Relaxed crystal structures

Ba2Bi3 (Immm), relaxed in r2SCAN+rVV10:
{"group": "Immm", "cell": {"a": 4.795, "b": 7.915, "c": 10.17}, "sites": [["Ba", "4i", 0, 0, 0.2766], ["Bi", "2b", 0, 0.5, 0.5], ["Bi", "4g", 0, 0.2955, 0]]}

Ba3O2 (I41md), relaxed in r2SCAN+rVV10:
{"group": "I4_1md", "cell": {"a": 7.764, "c": 12.106}, "sites": [["Ba", "4a", 0, 0, 0], ["Ba", "8b", 0, 0.2366, 0.6918], ["O", "8b", 0, 0.2856, 0.9001]]}

Ba5Bi3O11 (Amm2), relaxed in r2SCAN+rVV10:
{"group": "Amm2", "cell": {"a": 9.116, "b": 8.697, "c": 8.73}, "sites": [["Ba", "2a", 0, 0, 0], ["Ba", "8f", 0.2731, 0.2431, 0.2394], ["Bi", "2a", 0, 0, 0.5157], ["Bi", "2b", 0.5, 0, -0.0106], ["Bi", "2b", 0.5, 0, 0.4973], ["O", "2a", 0, 0, 0.2764], ["O", "2b", 0.5, 0, 0.2328], ["O", "2b", 0.5, 0, 0.7495], ["O", "4c", 0.2496, 0, 0.5138], ["O", "4c", 0.2689, 0, -0.0173], ["O", "4d", 0, 0.2107, 0.6458], ["O", "4e", 0.5, 0.242, -0.0019]]}

BaBiO3 (C2/m), relaxed in r2SCAN+rVV10:
{"group": "C2/m", "cell": {"a": 10.61, "b": 6.129, "c": 6.196, "beta": 125.37}, "sites": [["Ba", "4i", 0.2489, 0, 0.7428], ["Bi", "2a", 0, 0, 0], ["Bi", "2d", 0, 0.5, 0.5], ["O", "4i", 0.2604, 0, 0.1876], ["O", "8j", 0.04, 0.2575, 0.3015]]}
